Relaxed structures from a DFT study of 1,3-diisopropyltriazene adsorbed on bare Cu(111)

They can include metastable forms and reference structures, such as a clean host or a free molecule. Learned potentials proposed many of the starting structures, and made any amorphous part.

A slab (C6Cu108H15N3), relaxed in r2SCAN+rVV10 with the first 54 atoms held:
132
Lattice="13.0813 0 0 -6.5407 11.3288 0 0 0 30" pbc="T T F"
Cu 2.907 0 5
Cu 7.267 0 5
Cu 11.628 0 5
Cu 0.727 1.259 5
Cu 5.087 1.259 5
Cu 9.448 1.259 5
Cu -1.454 2.518 5
Cu 2.907 2.518 5
Cu 7.267 2.518 5
Cu 0.727 3.776 5
Cu 5.087 3.776 5
Cu 9.448 3.776 5
Cu -1.454 5.035 5
Cu 2.907 5.035 5
Cu 7.267 5.035 5
Cu -3.634 6.294 5
Cu 0.727 6.294 5
Cu 5.087 6.294 5
Cu -1.454 7.553 5
Cu 2.907 7.553 5
Cu 7.267 7.553 5
Cu -3.634 8.811 5
Cu 0.727 8.811 5
Cu 5.087 8.811 5
Cu -5.814 10.07 5
Cu -1.454 10.07 5
Cu 2.907 10.07 5
Cu 1.454 0 7.056
Cu 5.814 0 7.056
Cu 10.174 0 7.056
Cu -0.727 1.259 7.056
Cu 3.634 1.259 7.056
Cu 7.994 1.259 7.056
Cu 1.454 2.518 7.056
Cu 5.814 2.518 7.056
Cu 10.174 2.518 7.056
Cu -0.727 3.776 7.056
Cu 3.634 3.776 7.056
Cu 7.994 3.776 7.056
Cu -2.907 5.035 7.056
Cu 1.454 5.035 7.056
Cu 5.814 5.035 7.056
Cu -0.727 6.294 7.056
Cu 3.634 6.294 7.056
Cu 7.994 6.294 7.056
Cu -2.907 7.553 7.056
Cu 1.454 7.553 7.056
Cu 5.814 7.553 7.056
Cu -5.087 8.811 7.056
Cu -0.727 8.811 7.056
Cu 3.634 8.811 7.056
Cu -2.907 10.07 7.056
Cu 1.454 10.07 7.056
Cu 5.814 10.07 7.056
Cu 2.174 1.247 9.096
Cu 6.535 1.244 9.099
Cu 10.887 1.243 9.089
Cu -0.011 2.503 9.09
Cu 4.356 2.503 9.098
Cu 8.717 2.502 9.098
Cu -2.176 3.789 9.149
Cu 2.177 3.765 9.091
Cu 6.533 3.759 9.099
Cu -0.031 5.025 9.143
Cu 4.357 5.021 9.098
Cu 8.712 5.014 9.093
Cu -2.175 6.262 9.131
Cu 2.173 6.278 9.098
Cu 6.533 6.279 9.099
Cu -0.004 7.54 9.095
Cu 4.352 7.537 9.099
Cu 8.713 7.541 9.087
Cu -2.19 8.8 9.087
Cu 2.174 8.797 9.1
Cu 6.531 8.798 9.099
Cu -4.372 10.062 9.095
Cu -0.007 10.056 9.099
Cu 4.349 10.054 9.098
Cu -2.188 11.317 9.099
Cu 2.17 11.312 9.099
Cu 6.528 11.314 9.094
Cu 0.721 1.221 11.124
Cu 5.079 1.237 11.139
Cu 9.431 1.233 11.138
Cu 2.908 2.49 11.137
Cu 7.253 2.493 11.141
Cu 11.609 2.467 11.106
Cu 0.744 3.733 11.094
Cu 5.077 3.755 11.14
Cu 9.419 3.75 11.14
Cu 2.902 5.015 11.134
Cu 7.248 5.012 11.138
Cu 0.734 6.293 11.133
Cu 5.075 6.272 11.14
Cu 9.407 6.276 11.096
Cu 2.901 7.535 11.143
Cu 7.247 7.535 11.134
Cu -1.459 7.566 11.105
Cu -3.649 8.796 11.119
Cu 0.72 8.8 11.141
Cu 5.074 8.791 11.139
Cu 2.895 10.05 11.142
Cu 7.254 10.048 11.136
Cu -1.465 10.059 11.137
Cu -3.644 11.307 11.14
Cu 0.716 11.308 11.141
Cu 5.073 11.3 11.138
Cu -1.47 5.034 11.39
H -2.65 6.852 13.014
H 0.123 3.409 13.074
N -1.205 4.955 13.391
H -4.279 8.661 13.802
H 11.139 2.453 14.02
C -0.328 3.89 13.961
N -2.509 6.617 14.018
H -1.795 9.262 14.064
H 1.341 5.231 14.24
N -1.675 5.675 14.318
C -1.16 2.841 14.678
C 0.796 4.469 14.802
H 8.116 7.343 14.764
C -4.231 8.15 14.77
H -0.527 2.006 14.983
C -2.829 7.625 15.029
C -1.784 8.736 15.023
H 1.497 3.676 15.068
H -0.784 8.329 15.18
H -4.506 8.874 15.538
H -1.63 3.272 15.564
H 0.407 4.916 15.717
H -1.997 9.461 15.811
H -2.796 7.092 15.983

A slab (C6Cu108H15N3), relaxed in r2SCAN+rVV10 with the first 54 atoms held:
132
Lattice="13.0813 0 0 -6.5407 11.3288 0 0 0 30" pbc="T T F"
Cu 2.907 0 5
Cu 7.267 0 5
Cu 11.628 0 5
Cu 0.727 1.259 5
Cu 5.087 1.259 5
Cu 9.448 1.259 5
Cu -1.454 2.518 5
Cu 2.907 2.518 5
Cu 7.267 2.518 5
Cu 0.727 3.776 5
Cu 5.087 3.776 5
Cu 9.448 3.776 5
Cu -1.454 5.035 5
Cu 2.907 5.035 5
Cu 7.267 5.035 5
Cu -3.634 6.294 5
Cu 0.727 6.294 5
Cu 5.087 6.294 5
Cu -1.454 7.553 5
Cu 2.907 7.553 5
Cu 7.267 7.553 5
Cu -3.634 8.811 5
Cu 0.727 8.811 5
Cu 5.087 8.811 5
Cu -5.814 10.07 5
Cu -1.454 10.07 5
Cu 2.907 10.07 5
Cu 1.454 0 7.056
Cu 5.814 0 7.056
Cu 10.174 0 7.056
Cu -0.727 1.259 7.056
Cu 3.634 1.259 7.056
Cu 7.994 1.259 7.056
Cu 1.454 2.518 7.056
Cu 5.814 2.518 7.056
Cu 10.174 2.518 7.056
Cu -0.727 3.776 7.056
Cu 3.634 3.776 7.056
Cu 7.994 3.776 7.056
Cu -2.907 5.035 7.056
Cu 1.454 5.035 7.056
Cu 5.814 5.035 7.056
Cu -0.727 6.294 7.056
Cu 3.634 6.294 7.056
Cu 7.994 6.294 7.056
Cu -2.907 7.553 7.056
Cu 1.454 7.553 7.056
Cu 5.814 7.553 7.056
Cu -5.087 8.811 7.056
Cu -0.727 8.811 7.056
Cu 3.634 8.811 7.056
Cu -2.907 10.07 7.056
Cu 1.454 10.07 7.056
Cu 5.814 10.07 7.056
Cu 2.171 1.245 9.098
Cu 6.533 1.246 9.099
Cu 10.891 1.248 9.098
Cu -0.01 2.508 9.098
Cu 4.351 2.505 9.1
Cu 8.711 2.505 9.099
Cu 2.171 3.762 9.1
Cu 6.531 3.76 9.099
Cu 10.89 3.761 9.099
Cu -0.009 5.021 9.098
Cu 4.353 5.018 9.099
Cu 8.709 5.024 9.097
Cu -2.194 6.275 9.09
Cu 2.175 6.279 9.098
Cu 6.535 6.274 9.09
Cu -0.004 7.54 9.084
Cu 4.354 7.534 9.094
Cu -4.351 7.563 9.148
Cu -2.21 8.801 9.13
Cu 2.18 8.798 9.095
Cu 6.534 8.795 9.09
Cu -4.353 10.039 9.143
Cu -0.005 10.056 9.09
Cu 4.354 10.059 9.096
Cu -2.189 11.319 9.096
Cu 2.173 11.316 9.099
Cu 6.533 11.32 9.091
Cu 2.903 0.007 11.134
Cu 0.712 1.245 11.134
Cu 5.081 1.247 11.142
Cu 9.434 1.242 11.139
Cu 2.895 2.505 11.143
Cu 7.256 2.499 11.141
Cu 11.614 2.498 11.141
Cu 0.715 3.756 11.141
Cu 5.076 3.756 11.142
Cu 9.434 3.752 11.141
Cu -1.464 5.006 11.137
Cu 2.896 5.013 11.14
Cu 7.254 5.009 11.138
Cu 0.723 6.267 11.133
Cu 5.07 6.268 11.138
Cu 9.44 6.256 11.136
Cu -1.445 7.505 11.086
Cu 2.895 7.53 11.137
Cu 7.234 7.513 11.106
Cu 0.721 8.79 11.121
Cu 5.058 8.788 11.125
Cu -1.441 10.071 11.111
Cu 2.894 10.051 11.139
Cu 7.223 10.064 11.096
Cu 0.723 11.314 11.139
Cu 5.064 11.316 11.137
Cu -3.623 8.801 11.386
H -1.473 8.51 13.011
H 7.27 9.351 13.083
N -3.826 8.894 13.393
H 0.945 8.323 13.799
H -0.383 6.135 14.018
N -1.749 8.508 14.013
C -5.173 9.179 13.967
H 7.368 7.088 14.056
H -4.748 11.282 14.211
N -2.992 8.675 14.32
C 7.355 7.971 14.702
C 0.551 8.629 14.775
H 0.504 9.718 14.797
C -5.16 10.453 14.792
C -0.765 6.481 14.983
C -0.814 8.005 15.017
H 6.323 8.159 15.001
H -1.76 6.057 15.128
H -6.179 10.715 15.084
H 1.256 8.287 15.533
H 7.948 7.76 15.594
H -4.559 10.322 15.693
H -0.105 6.105 15.766
H -1.219 8.341 15.975

A slab (C6Cu108H15N3), relaxed in r2SCAN+rVV10 with the first 54 atoms held:
132
Lattice="13.0813 0 0 -6.5407 11.3288 0 0 0 30" pbc="T T F"
Cu 2.907 0 5
Cu 7.267 0 5
Cu 11.628 0 5
Cu 0.727 1.259 5
Cu 5.087 1.259 5
Cu 9.448 1.259 5
Cu -1.454 2.518 5
Cu 2.907 2.518 5
Cu 7.267 2.518 5
Cu 0.727 3.776 5
Cu 5.087 3.776 5
Cu 9.448 3.776 5
Cu -1.454 5.035 5
Cu 2.907 5.035 5
Cu 7.267 5.035 5
Cu -3.634 6.294 5
Cu 0.727 6.294 5
Cu 5.087 6.294 5
Cu -1.454 7.553 5
Cu 2.907 7.553 5
Cu 7.267 7.553 5
Cu -3.634 8.811 5
Cu 0.727 8.811 5
Cu 5.087 8.811 5
Cu -5.814 10.07 5
Cu -1.454 10.07 5
Cu 2.907 10.07 5
Cu 1.454 0 7.056
Cu 5.814 0 7.056
Cu 10.174 0 7.056
Cu -0.727 1.259 7.056
Cu 3.634 1.259 7.056
Cu 7.994 1.259 7.056
Cu 1.454 2.518 7.056
Cu 5.814 2.518 7.056
Cu 10.174 2.518 7.056
Cu -0.727 3.776 7.056
Cu 3.634 3.776 7.056
Cu 7.994 3.776 7.056
Cu -2.907 5.035 7.056
Cu 1.454 5.035 7.056
Cu 5.814 5.035 7.056
Cu -0.727 6.294 7.056
Cu 3.634 6.294 7.056
Cu 7.994 6.294 7.056
Cu -2.907 7.553 7.056
Cu 1.454 7.553 7.056
Cu 5.814 7.553 7.056
Cu -5.087 8.811 7.056
Cu -0.727 8.811 7.056
Cu 3.634 8.811 7.056
Cu -2.907 10.07 7.056
Cu 1.454 10.07 7.056
Cu 5.814 10.07 7.056
Cu 6.534 1.246 9.083
Cu 10.894 1.242 9.096
Cu 2.19 1.267 9.142
Cu -0.007 2.5 9.088
Cu 4.341 2.515 9.149
Cu 8.723 2.506 9.088
Cu 2.184 3.746 9.129
Cu 6.52 3.762 9.114
Cu 10.897 3.765 9.096
Cu -0.008 5.029 9.088
Cu 4.358 5.012 9.119
Cu 8.718 5.021 9.091
Cu -2.189 6.283 9.098
Cu 2.17 6.284 9.091
Cu 6.533 6.283 9.095
Cu -0.011 7.546 9.097
Cu 4.349 7.54 9.097
Cu 8.711 7.539 9.098
Cu -2.192 8.798 9.1
Cu 2.169 8.801 9.099
Cu 6.53 8.796 9.098
Cu -4.373 10.057 9.097
Cu -0.009 10.058 9.1
Cu 4.351 10.054 9.098
Cu -2.196 11.31 9.086
Cu 2.173 11.316 9.1
Cu 6.533 11.308 9.088
Cu 0.685 1.216 11.107
Cu 5.097 1.188 11.086
Cu 9.442 1.235 11.142
Cu 7.285 2.48 11.1
Cu 11.602 2.494 11.13
Cu 0.672 3.77 11.092
Cu 9.439 3.757 11.136
Cu -1.476 5.022 11.139
Cu 7.283 5.033 11.117
Cu 2.878 5.053 11.112
Cu 0.704 6.285 11.133
Cu 5.081 6.3 11.13
Cu 9.439 6.279 11.139
Cu -1.469 7.534 11.139
Cu 2.892 7.544 11.139
Cu 7.258 7.539 11.14
Cu -3.649 8.788 11.141
Cu 0.714 8.792 11.141
Cu 5.075 8.796 11.142
Cu -1.465 10.037 11.142
Cu 2.895 10.049 11.139
Cu 7.253 10.046 11.139
Cu -3.642 11.291 11.138
Cu 0.723 11.302 11.144
Cu 5.069 11.302 11.138
Cu 5.105 3.794 11.211
Cu 2.886 2.492 11.318
H 5.162 2.35 13.047
H 0.778 3.034 13.19
N 2.83 2.963 13.283
N 4.995 3.312 13.4
H 6.985 3.687 13.644
H 5.761 5.837 13.79
H 1.469 0.809 14.001
C 1.526 2.977 13.999
N 3.768 3.391 13.994
C 6.099 3.761 14.287
H 1.563 5.102 14.37
C 1.347 1.639 14.702
C 5.89 5.211 14.678
C 1.354 4.176 14.91
H 0.345 1.581 15.129
H 6.411 1.799 15.153
H 6.762 5.572 15.224
H 0.32 4.207 15.256
H 5.009 5.322 15.312
H 2.082 1.533 15.504
C 6.259 2.831 15.478
H 2.013 4.121 15.777
H 5.375 2.871 16.117
H 7.125 3.129 16.07

A slab (C6Cu108H15N3), relaxed in r2SCAN+rVV10 with the first 54 atoms held:
132
Lattice="13.0813 0 0 -6.5407 11.3288 0 0 0 30" pbc="T T F"
Cu 2.907 0 5
Cu 7.267 0 5
Cu 11.628 0 5
Cu 0.727 1.259 5
Cu 5.087 1.259 5
Cu 9.448 1.259 5
Cu -1.454 2.518 5
Cu 2.907 2.518 5
Cu 7.267 2.518 5
Cu 0.727 3.776 5
Cu 5.087 3.776 5
Cu 9.448 3.776 5
Cu -1.454 5.035 5
Cu 2.907 5.035 5
Cu 7.267 5.035 5
Cu -3.634 6.294 5
Cu 0.727 6.294 5
Cu 5.087 6.294 5
Cu -1.454 7.553 5
Cu 2.907 7.553 5
Cu 7.267 7.553 5
Cu -3.634 8.811 5
Cu 0.727 8.811 5
Cu 5.087 8.811 5
Cu -5.814 10.07 5
Cu -1.454 10.07 5
Cu 2.907 10.07 5
Cu 1.454 0 7.056
Cu 5.814 0 7.056
Cu 10.174 0 7.056
Cu -0.727 1.259 7.056
Cu 3.634 1.259 7.056
Cu 7.994 1.259 7.056
Cu 1.454 2.518 7.056
Cu 5.814 2.518 7.056
Cu 10.174 2.518 7.056
Cu -0.727 3.776 7.056
Cu 3.634 3.776 7.056
Cu 7.994 3.776 7.056
Cu -2.907 5.035 7.056
Cu 1.454 5.035 7.056
Cu 5.814 5.035 7.056
Cu -0.727 6.294 7.056
Cu 3.634 6.294 7.056
Cu 7.994 6.294 7.056
Cu -2.907 7.553 7.056
Cu 1.454 7.553 7.056
Cu 5.814 7.553 7.056
Cu -5.087 8.811 7.056
Cu -0.727 8.811 7.056
Cu 3.634 8.811 7.056
Cu -2.907 10.07 7.056
Cu 1.454 10.07 7.056
Cu 5.814 10.07 7.056
Cu 4.367 0.004 9.136
Cu 2.172 1.239 9.089
Cu 10.904 1.248 9.084
Cu -0.001 2.506 9.094
Cu 4.364 2.489 9.123
Cu 8.692 2.506 9.126
Cu 6.547 3.747 9.131
Cu 2.173 3.769 9.088
Cu 10.895 3.761 9.092
Cu -0.01 5.023 9.097
Cu 4.349 5.03 9.082
Cu 8.713 5.025 9.096
Cu -2.19 6.28 9.099
Cu 2.167 6.288 9.095
Cu 6.53 6.281 9.095
Cu -0.013 7.538 9.098
Cu 4.349 7.544 9.098
Cu 8.71 7.537 9.1
Cu -2.193 8.796 9.094
Cu 2.169 8.797 9.097
Cu 6.532 8.796 9.099
Cu -4.365 10.052 9.093
Cu -0.015 10.053 9.09
Cu 4.354 10.058 9.097
Cu 2.173 11.314 9.082
Cu 6.538 11.311 9.094
Cu 6.526 1.26 9.16
Cu 0.705 1.236 11.131
Cu 9.472 1.222 11.081
Cu 2.858 2.505 11.095
Cu 11.628 2.502 11.126
Cu 0.708 3.763 11.137
Cu 5.056 3.806 11.086
Cu 9.459 3.781 11.119
Cu -1.461 5.019 11.141
Cu 2.883 5.026 11.126
Cu 7.263 5.038 11.135
Cu 0.712 6.275 11.139
Cu 5.073 6.29 11.136
Cu 9.439 6.282 11.144
Cu -1.468 7.527 11.142
Cu 2.894 7.531 11.141
Cu 7.257 7.537 11.143
Cu -3.647 8.787 11.141
Cu 0.716 8.777 11.141
Cu 5.079 8.79 11.141
Cu -1.467 10.023 11.131
Cu 2.909 10.032 11.131
Cu 7.255 10.044 11.138
Cu -3.669 11.294 11.126
Cu 0.738 11.257 11.095
Cu 5.09 11.301 11.133
Cu 5.04 1.224 11.277
Cu 7.281 2.51 11.295
H 9.308 1.507 13.007
N 6.903 1.897 13.243
N 5.499 1.586 13.342
H 4.652 3.501 13.302
H 2.873 1.729 13.44
H 5.451 0.752 13.937
C 4.734 2.682 14.033
N 7.556 1.293 14.118
C 8.993 1.505 14.081
H 8.85 3.668 14.078
C 3.353 2.137 14.336
H 2.865 10.732 14.334
C 9.342 2.876 14.647
H 10.421 3.028 14.576
H 10.764 0.471 14.704
H 2.718 2.935 14.722
C 9.682 0.357 14.788
H 3.405 1.342 15.087
H 6.374 3.685 15.051
C 5.429 3.196 15.283
H 9.045 2.949 15.696
H 9.409 0.334 15.845
H 4.779 3.928 15.765
H 5.621 2.387 15.991

The free adsorbate (C6H15N3), relaxed in r2SCAN+rVV10:
24
C6H15N3
C 0.781 -3.398 -0.469
C 1.344 -1.981 -0.538
C 2.145 -1.629 0.704
N 0.226 -1.081 -0.855
N -0.011 -0.242 0.034
N -1.097 0.511 -0.205
C -1.125 1.817 0.443
C -2.543 2.358 0.375
C -0.114 2.782 -0.171
H 0.123 -3.497 0.397
H 1.588 -4.126 -0.376
H 0.203 -3.627 -1.364
H 1.998 -1.923 -1.417
H 2.533 -0.611 0.653
H 1.531 -1.705 1.601
H 2.986 -2.318 0.8
H -1.428 0.465 -1.169
H -0.853 1.631 1.485
H -3.247 1.673 0.847
H -2.605 3.325 0.874
H -2.85 2.503 -0.664
H -0.117 3.737 0.359
H 0.891 2.363 -0.124
H -0.357 2.975 -1.219

A slab (C6Cu108H15N3), relaxed in rev-vdW-DF2 with the first 54 atoms held:
132
Lattice="13.2553 0 0 -6.6277 11.4794 0 0 0 30.399" pbc="T T F"
Cu 2.946 0 5.066
Cu 7.364 0 5.066
Cu 11.783 0 5.066
Cu 0.737 1.276 5.066
Cu 5.155 1.276 5.066
Cu 9.574 1.276 5.066
Cu -1.473 2.551 5.066
Cu 2.946 2.551 5.066
Cu 7.364 2.551 5.066
Cu 0.737 3.826 5.066
Cu 5.155 3.826 5.066
Cu 9.574 3.826 5.066
Cu -1.473 5.102 5.066
Cu 2.946 5.102 5.066
Cu 7.364 5.102 5.066
Cu -3.682 6.378 5.066
Cu 0.737 6.378 5.066
Cu 5.155 6.378 5.066
Cu -1.473 7.654 5.066
Cu 2.946 7.654 5.066
Cu 7.364 7.654 5.066
Cu -3.682 8.928 5.066
Cu 0.737 8.928 5.066
Cu 5.155 8.928 5.066
Cu -5.891 10.204 5.066
Cu -1.473 10.204 5.066
Cu 2.946 10.204 5.066
Cu 1.473 0 7.15
Cu 5.891 0 7.15
Cu 10.309 0 7.15
Cu -0.737 1.276 7.15
Cu 3.682 1.276 7.15
Cu 8.1 1.276 7.15
Cu 1.473 2.551 7.15
Cu 5.891 2.551 7.15
Cu 10.309 2.551 7.15
Cu -0.737 3.826 7.15
Cu 3.682 3.826 7.15
Cu 8.1 3.826 7.15
Cu -2.946 5.102 7.15
Cu 1.473 5.102 7.15
Cu 5.891 5.102 7.15
Cu -0.737 6.378 7.15
Cu 3.682 6.378 7.15
Cu 8.1 6.378 7.15
Cu -2.946 7.654 7.15
Cu 1.473 7.654 7.15
Cu 5.891 7.654 7.15
Cu -5.155 8.928 7.15
Cu -0.737 8.928 7.15
Cu 3.682 8.928 7.15
Cu -2.946 10.204 7.15
Cu 1.473 10.204 7.15
Cu 5.891 10.204 7.15
Cu 2.2 1.26 9.215
Cu 6.62 1.257 9.218
Cu 11.029 1.255 9.207
Cu -0.014 2.532 9.206
Cu 4.412 2.533 9.218
Cu 8.831 2.532 9.217
Cu 2.204 3.812 9.207
Cu 6.618 3.806 9.219
Cu 4.413 5.084 9.217
Cu 8.826 5.077 9.213
Cu 2.199 6.357 9.217
Cu 6.618 6.358 9.218
Cu -0.005 7.635 9.212
Cu 4.408 7.633 9.219
Cu 8.827 7.637 9.205
Cu -2.221 8.914 9.204
Cu 2.201 8.91 9.219
Cu 6.616 8.911 9.218
Cu -4.432 10.192 9.213
Cu -0.009 10.186 9.218
Cu 4.406 10.184 9.218
Cu -2.219 11.464 9.217
Cu 2.197 11.459 9.219
Cu 6.613 11.461 9.213
Cu -2.207 3.838 9.27
Cu -0.036 5.088 9.263
Cu -2.207 6.339 9.252
Cu 11.762 2.495 11.248
Cu 0.748 3.778 11.236
Cu 9.531 6.354 11.247
Cu -1.481 7.658 11.246
Cu 0.726 1.233 11.275
Cu 5.143 1.248 11.289
Cu 9.555 1.244 11.288
Cu 2.941 2.518 11.287
Cu 7.347 2.52 11.291
Cu 5.141 3.798 11.29
Cu 9.544 3.795 11.29
Cu 2.936 5.074 11.284
Cu 7.342 5.073 11.289
Cu 5.139 6.349 11.29
Cu 0.737 6.367 11.282
Cu 2.936 7.628 11.292
Cu 7.341 7.628 11.283
Cu -3.7 8.906 11.265
Cu 0.726 8.909 11.29
Cu 5.138 8.901 11.288
Cu -1.488 10.186 11.284
Cu 2.93 10.177 11.291
Cu 7.348 10.176 11.286
Cu 5.138 11.444 11.287
Cu -3.696 11.451 11.289
Cu 0.722 11.452 11.291
Cu -1.494 5.096 11.572
H -2.605 6.99 13.205
H -0.033 3.365 13.284
N -1.246 5.009 13.598
H -4.074 8.95 13.996
C -0.437 3.889 14.175
N -2.438 6.775 14.217
H -1.522 9.377 14.228
H 11.096 2.567 14.284
H 1.342 5.114 14.41
N -1.658 5.779 14.522
C -1.334 2.912 14.926
C 0.741 4.401 14.996
H 8.415 7.687 14.995
C -4.043 8.444 14.976
H -0.753 2.032 15.239
C -2.674 7.82 15.222
C -1.547 8.854 15.198
H 1.389 3.558 15.276
H -0.571 8.373 15.355
H -4.254 9.2 15.745
H -1.76 3.392 15.819
H 0.395 4.899 15.913
H -1.7 9.604 15.988
H -2.669 7.292 16.189

A slab (C6Cu108H15N3), relaxed in vdW-DF2 with the first 54 atoms held:
132
Lattice="13.7917 0 0 -6.8958 11.9439 0 0 0 31.629" pbc="T T F"
Cu 3.065 0 5.271
Cu 7.662 0 5.271
Cu 12.259 0 5.271
Cu 0.766 1.327 5.271
Cu 5.363 1.327 5.271
Cu 9.961 1.327 5.271
Cu -1.533 2.655 5.271
Cu 3.065 2.655 5.271
Cu 7.662 2.655 5.271
Cu 0.767 3.981 5.271
Cu 5.363 3.981 5.271
Cu 9.961 3.981 5.271
Cu -1.533 5.308 5.271
Cu 3.065 5.308 5.271
Cu 7.662 5.308 5.271
Cu -3.831 6.636 5.271
Cu 0.766 6.636 5.271
Cu 5.363 6.636 5.271
Cu -1.533 7.963 5.271
Cu 3.065 7.963 5.271
Cu 7.662 7.963 5.271
Cu -3.831 9.289 5.271
Cu 0.767 9.289 5.271
Cu 5.363 9.289 5.271
Cu -6.13 10.617 5.271
Cu -1.533 10.617 5.271
Cu 3.065 10.617 5.271
Cu 1.533 0 7.439
Cu 6.13 0 7.439
Cu 10.726 0 7.439
Cu -0.766 1.327 7.439
Cu 3.831 1.327 7.439
Cu 8.428 1.327 7.439
Cu 1.533 2.655 7.439
Cu 6.13 2.655 7.439
Cu 10.726 2.655 7.439
Cu -0.766 3.981 7.439
Cu 3.831 3.981 7.439
Cu 8.428 3.981 7.439
Cu -3.065 5.308 7.439
Cu 1.533 5.308 7.439
Cu 6.13 5.308 7.439
Cu -0.767 6.636 7.439
Cu 3.831 6.636 7.439
Cu 8.428 6.636 7.439
Cu -3.065 7.963 7.439
Cu 1.533 7.963 7.439
Cu 6.13 7.963 7.439
Cu -5.363 9.289 7.439
Cu -0.767 9.289 7.439
Cu 3.831 9.289 7.439
Cu -3.065 10.617 7.439
Cu 1.533 10.617 7.439
Cu 6.13 10.617 7.439
Cu 2.282 1.301 9.586
Cu 6.881 1.298 9.589
Cu 11.47 1.299 9.579
Cu -0.024 2.625 9.576
Cu 4.584 2.625 9.588
Cu 9.184 2.623 9.585
Cu 6.88 3.949 9.588
Cu 2.289 3.957 9.572
Cu -0.046 5.283 9.637
Cu 4.586 5.28 9.587
Cu 9.178 5.27 9.573
Cu -2.293 6.582 9.627
Cu 2.283 6.605 9.582
Cu 6.881 6.606 9.586
Cu -0.015 7.936 9.582
Cu 4.581 7.933 9.59
Cu 9.177 7.942 9.565
Cu -2.316 9.262 9.578
Cu 2.282 9.26 9.59
Cu 6.877 9.263 9.587
Cu -4.616 10.595 9.585
Cu -0.016 10.588 9.589
Cu 4.578 10.588 9.589
Cu -2.315 11.916 9.589
Cu 2.281 11.914 9.591
Cu 6.875 11.915 9.586
Cu -2.299 3.987 9.656
Cu 0.744 1.272 11.741
Cu 5.34 1.283 11.75
Cu 9.932 1.282 11.75
Cu 3.051 2.605 11.746
Cu 12.229 2.584 11.72
Cu 0.771 3.914 11.679
Cu 9.914 3.932 11.744
Cu 3.045 5.267 11.74
Cu 7.63 5.265 11.746
Cu 0.757 6.615 11.726
Cu 9.908 6.6 11.669
Cu -1.552 7.945 11.722
Cu 7.632 7.925 11.739
Cu -3.858 9.251 11.731
Cu -1.559 10.581 11.749
Cu 7.633 2.608 11.751
Cu 5.339 3.939 11.752
Cu 5.34 6.592 11.751
Cu 3.047 7.922 11.753
Cu 5.338 9.247 11.751
Cu 0.743 9.254 11.754
Cu 3.04 10.574 11.753
Cu 7.638 10.573 11.751
Cu -3.856 11.899 11.752
Cu 0.741 11.901 11.753
Cu 5.338 11.894 11.751
Cu -1.578 5.279 12.129
H 0.333 4.022 13.945
H -3.248 6.666 13.9
N -1.333 5.213 14.272
H 8.432 7.975 14.721
C -0.192 4.387 14.835
N -3.058 6.486 14.897
H -3.076 9.273 14.889
H -1.417 2.59 14.982
H 1.135 6.099 15.057
N -1.979 5.79 15.208
C -0.729 3.169 15.604
C 0.791 5.246 15.647
C 8.657 7.538 15.698
H 8.173 6.562 15.758
H 0.099 2.518 15.893
H 1.663 4.646 15.917
C -3.616 7.418 15.91
C -2.903 8.785 15.853
H -1.826 8.666 15.99
H -1.258 3.485 16.506
H 8.228 8.19 16.461
H 0.325 5.617 16.562
H -3.283 9.441 16.64
H -3.413 6.943 16.872

The free adsorbate (C6H15N3), relaxed in rev-vdW-DF2:
24
C6H15N3
C -2.965 -0.684 1.132
C -2.347 0.105 -0.021
C -3.212 0.041 -1.279
N -1.036 -0.482 -0.329
N -0.103 0.353 -0.253
N 1.101 -0.127 -0.617
C 2.271 0.558 -0.07
C 3.492 0.181 -0.903
C 2.471 0.251 1.417
H -3.062 -1.746 0.859
H -3.964 -0.293 1.373
H -2.339 -0.617 2.033
H -2.208 1.16 0.279
H -2.761 0.624 -2.094
H -3.316 -1 -1.618
H -4.215 0.444 -1.077
H 1.143 -1.154 -0.689
H 2.063 1.633 -0.19
H 3.343 0.441 -1.96
H 4.384 0.703 -0.534
H 3.689 -0.901 -0.838
H 3.326 0.813 1.821
H 1.574 0.522 1.99
H 2.667 -0.822 1.568

The free adsorbate (C6H15N3), relaxed in vdW-DF2:
24
C6H15N3
C -2.978 -0.693 1.147
C -2.369 0.107 -0.019
C -3.246 0.041 -1.284
N -1.038 -0.48 -0.339
N -0.107 0.362 -0.277
N 1.115 -0.125 -0.657
C 2.294 0.562 -0.079
C 3.535 0.179 -0.902
C 2.471 0.252 1.422
H -3.076 -1.747 0.878
H -3.969 -0.305 1.395
H -2.348 -0.623 2.036
H -2.235 1.153 0.28
H -2.802 0.625 -2.092
H -3.349 -0.992 -1.623
H -4.241 0.44 -1.075
H 1.155 -1.148 -0.691
H 2.094 1.63 -0.2
H 3.403 0.444 -1.951
H 4.417 0.694 -0.518
H 3.724 -0.897 -0.84
H 3.32 0.805 1.832
H 1.576 0.531 1.98
H 2.654 -0.816 1.576
